Relaxed crystal structures

Mg5Pd2Ga5 (C2/m), relaxed in r2SCAN:
{"group": "C2/m", "cell": {"a": 13.997, "b": 4.333, "c": 9.414, "beta": 130.89}, "sites": [["Mg", "2a", 0, 0, 0], ["Mg", "4i", 0.1234, 0, 0.8284], ["Mg", "4i", 0.173, 0, 0.5235], ["Pd", "4i", 0.3547, 0, 0.92], ["Ga", "2d", 0, 0.5, 0.5], ["Ga", "4i", 0.2656, 0, 0.227], ["Ga", "4i", 0.4425, 0, 0.7349]]}

Zr3Ga5 (Cmcm), relaxed in revTPSS:
{"group": "Cmcm", "cell": {"a": 8.791, "b": 7.046, "c": 8.991}, "sites": [["Zr", "4c", 0, 0.1365, 0.25], ["Zr", "8e", 0.2949, 0, 0], ["Ga", "4c", 0, 0.5184, 0.25], ["Ga", "8f", 0, 0.1842, 0.5504], ["Ga", "8g", 0.209, 0.7885, 0.25]]}

Th4ZnGa3 (Amm2), relaxed in r2SCAN:
{"group": "Amm2", "cell": {"a": 8.27, "b": 4.384, "c": 11.348}, "sites": [["Th", "2a", 0, 0, 0.1406], ["Th", "2b", 0.5, 0, 0.145], ["Th", "4c", 0.2494, 0, 0.8542], ["Zn", "2a", 0, 0, 0.4291], ["Ga", "2b", 0.5, 0, 0.4294], ["Ga", "4c", 0.2493, 0, 0.568]]}
